Relaxed structures: HgGa4Sb4Se

In HgGa4Sb4Se, one Ga atom in 16 (site 4 of 4) was replaced by Al, Zn or Ge. All runs used one cell of 40 atoms, in which the atoms and the lattice relaxed.

HgGa4Sb4Se (R3m), relaxed in r2SCAN:
{"group": "R3m", "cell": {"a": 4.342, "c": 53.186}, "sites": [["Ga", "3a", 0, 0, 0.1991], ["Ga", "3a", 0, 0, 0.3999], ["Ga", "3a", 0, 0, 0.599], ["Ga", "3a", 0, 0, 0.7993], ["Hg", "3a", 0, 0, 0.9999], ["Sb", "3a", 0, 0, 0.1492], ["Sb", "3a", 0, 0, 0.549], ["Sb", "3a", 0, 0, 0.7494], ["Sb", "3a", 0, 0, 0.9485], ["Se", "3a", 0, 0, 0.3543]]}

HgGa4Sb4Se (R3m), relaxed in PBEsol:
{"group": "R3m", "cell": {"a": 4.326, "c": 52.915}, "sites": [["Ga", "3a", 0, 0, 0.2008], ["Ga", "3a", 0, 0, 0.4008], ["Ga", "3a", 0, 0, 0.6003], ["Ga", "3a", 0, 0, 0.8008], ["Hg", "3a", 0, 0, 0.9997], ["Sb", "3a", 0, 0, 0.0512], ["Sb", "3a", 0, 0, 0.2508], ["Sb", "3a", 0, 0, 0.4509], ["Sb", "3a", 0, 0, 0.8508], ["Se", "3a", 0, 0, 0.6462]]}

Al substituting for Ga (site 4 of 4) in HgGa4Sb4Se (R3m), 1 in 16, relaxed in r2SCAN:
{"group": "R3m", "cell": {"a": 8.688, "c": 53.21}, "sites": [["Al", "3a", 0, 0, 0.2007], ["Ga", "3a", 0, 0, 0.4009], ["Ga", "3a", 0, 0, 0.6001], ["Ga", "3a", 0, 0, 0.8009], ["Ga", "9b", 0.0001, 0.5, 0.4011], ["Ga", "9b", 0.0002, 0.5001, 0.2007], ["Ga", "9b", 0.0002, 0.5001, 0.6002], ["Ga", "9b", 0.1669, 0.3339, 0.1341], ["Hg", "3a", 0, 0, 0.0003], ["Hg", "9b", 0.1668, 0.3336, 0.3335], ["Sb", "3a", 0, 0, 0.0515], ["Sb", "3a", 0, 0, 0.2508], ["Sb", "3a", 0, 0, 0.4508], ["Sb", "3a", 0, 0, 0.8508], ["Sb", "9b", 0, 0.5, 0.451], ["Sb", "9b", 0.1667, 0.3334, 0.5839], ["Sb", "9b", 0.1667, 0.3335, 0.3848], ["Sb", "9b", 0.1672, 0.3344, 0.184], ["Se", "3a", 0, 0, 0.6456], ["Se", "9b", 0.0004, 0.5002, 0.6458]]}

Al substituting for Ga (site 4 of 4) in HgGa4Sb4Se (R3m), 1 in 16, relaxed in PBEsol:
{"group": "R3m", "cell": {"a": 8.656, "c": 52.942}, "sites": [["Al", "3a", 0, 0, 0.2008], ["Ga", "3a", 0, 0, 0.4007], ["Ga", "3a", 0, 0, 0.6003], ["Ga", "3a", 0, 0, 0.8008], ["Ga", "9b", 0.0001, 0.5, 0.2008], ["Ga", "9b", 0.0001, 0.5001, 0.4008], ["Ga", "9b", 0.0003, 0.5001, 0.6005], ["Ga", "9b", 0.167, 0.3339, 0.1341], ["Hg", "3a", 0, 0, 0.9998], ["Hg", "9b", 0.1668, 0.3336, 0.333], ["Sb", "3a", 0, 0, 0.0513], ["Sb", "3a", 0, 0, 0.2511], ["Sb", "3a", 0, 0, 0.4507], ["Sb", "3a", 0, 0, 0.8508], ["Sb", "9b", 0, 0.5, 0.4509], ["Sb", "9b", 0.1667, 0.3334, 0.5841], ["Sb", "9b", 0.1668, 0.3335, 0.3845], ["Sb", "9b", 0.1673, 0.3346, 0.1841], ["Se", "3a", 0, 0, 0.6462], ["Se", "9b", 0.0004, 0.5002, 0.6463]]}

Zn substituting for Ga (site 4 of 4) in HgGa4Sb4Se (R3m), 1 in 16, relaxed in r2SCAN:
{"group": "R3m", "cell": {"a": 8.658, "c": 53.341}, "sites": [["Ga", "3a", 0, 0, 0.4009], ["Ga", "3a", 0, 0, 0.5998], ["Ga", "3a", 0, 0, 0.8013], ["Ga", "9b", 0.0003, 0.5002, 0.4013], ["Ga", "9b", 0.004, 0.502, 0.2004], ["Ga", "9b", 0.1676, 0.3352, 0.1348], ["Ga", "9b", 0.1682, 0.3364, 0.9336], ["Hg", "3a", 0, 0, 0.0005], ["Hg", "9b", 0.1669, 0.3338, 0.3334], ["Sb", "3a", 0, 0, 0.0516], ["Sb", "3a", 0, 0, 0.2499], ["Sb", "3a", 0, 0, 0.4505], ["Sb", "3a", 0, 0, 0.8509], ["Sb", "9b", 0.0049, 0.5025, 0.8507], ["Sb", "9b", 0.1668, 0.3336, 0.7844], ["Sb", "9b", 0.1669, 0.3339, 0.3846], ["Sb", "9b", 0.1672, 0.3343, 0.5836], ["Se", "3a", 0, 0, 0.6453], ["Se", "9b", 0.0013, 0.5007, 0.6458], ["Zn", "3a", 0, 0, 0.2011]]}

Zn substituting for Ga (site 4 of 4) in HgGa4Sb4Se (R3m), 1 in 16, relaxed in PBEsol:
{"group": "R3m", "cell": {"a": 8.625, "c": 53.017}, "sites": [["Ga", "3a", 0, 0, 0.4007], ["Ga", "3a", 0, 0, 0.6], ["Ga", "3a", 0, 0, 0.8013], ["Ga", "9b", 0.0004, 0.5002, 0.4012], ["Ga", "9b", 0.0044, 0.5022, 0.2004], ["Ga", "9b", 0.1676, 0.3353, 0.1348], ["Ga", "9b", 0.1682, 0.3364, 0.9338], ["Hg", "3a", 0, 0, 0.0001], ["Hg", "9b", 0.1669, 0.3338, 0.3329], ["Sb", "3a", 0, 0, 0.0514], ["Sb", "3a", 0, 0, 0.2499], ["Sb", "3a", 0, 0, 0.4504], ["Sb", "3a", 0, 0, 0.8511], ["Sb", "9b", 0.0061, 0.503, 0.8509], ["Sb", "9b", 0.1668, 0.3337, 0.7844], ["Sb", "9b", 0.167, 0.3339, 0.3843], ["Sb", "9b", 0.1672, 0.3345, 0.5837], ["Se", "3a", 0, 0, 0.6458], ["Se", "9b", 0.0012, 0.5006, 0.6463], ["Zn", "3a", 0, 0, 0.2012]]}

Ge substituting for Ga (site 4 of 4) in HgGa4Sb4Se (R3m), 1 in 16, relaxed in r2SCAN:
{"group": "R3m", "cell": {"a": 8.716, "c": 53.273}, "sites": [["Ga", "3a", 0, 0, 0.1994], ["Ga", "3a", 0, 0, 0.3994], ["Ga", "3a", 0, 0, 0.599], ["Ga", "9b", 0.0003, 0.5002, 0.5992], ["Ga", "9b", 0.0032, 0.5016, 0.7988], ["Ga", "9b", 0.1672, 0.3344, 0.5329], ["Ga", "9b", 0.1677, 0.3355, 0.7332], ["Ge", "3a", 0, 0, 0.7996], ["Hg", "3a", 0, 0, 0.0002], ["Hg", "9b", 0.1667, 0.3333, 0.3332], ["Sb", "3a", 0, 0, 0.1494], ["Sb", "3a", 0, 0, 0.5488], ["Sb", "3a", 0, 0, 0.7491], ["Sb", "3a", 0, 0, 0.9488], ["Sb", "9b", 0.006, 0.503, 0.1493], ["Sb", "9b", 0.1667, 0.3334, 0.2818], ["Sb", "9b", 0.1668, 0.3337, 0.8824], ["Sb", "9b", 0.1671, 0.3343, 0.0824], ["Se", "3a", 0, 0, 0.354], ["Se", "9b", 0.0012, 0.5006, 0.3544]]}

Ge substituting for Ga (site 4 of 4) in HgGa4Sb4Se (R3m), 1 in 16, relaxed in PBEsol:
{"group": "R3m", "cell": {"a": 8.684, "c": 52.928}, "sites": [["Ga", "3a", 0, 0, 0.1996], ["Ga", "3a", 0, 0, 0.3991], ["Ga", "3a", 0, 0, 0.5991], ["Ga", "9b", 0.0004, 0.5002, 0.5995], ["Ga", "9b", 0.0035, 0.5018, 0.7987], ["Ga", "9b", 0.1674, 0.3348, 0.533], ["Ga", "9b", 0.1677, 0.3354, 0.733], ["Ge", "3a", 0, 0, 0.7996], ["Hg", "3a", 0, 0, 0.0007], ["Hg", "9b", 0.1668, 0.3336, 0.3336], ["Sb", "3a", 0, 0, 0.1494], ["Sb", "3a", 0, 0, 0.5488], ["Sb", "3a", 0, 0, 0.7489], ["Sb", "3a", 0, 0, 0.9491], ["Sb", "9b", 0.0062, 0.5031, 0.1493], ["Sb", "9b", 0.1668, 0.3336, 0.2821], ["Sb", "9b", 0.1669, 0.3337, 0.8826], ["Sb", "9b", 0.1672, 0.3344, 0.0822], ["Se", "3a", 0, 0, 0.3533], ["Se", "9b", 0.0013, 0.5006, 0.3538]]}
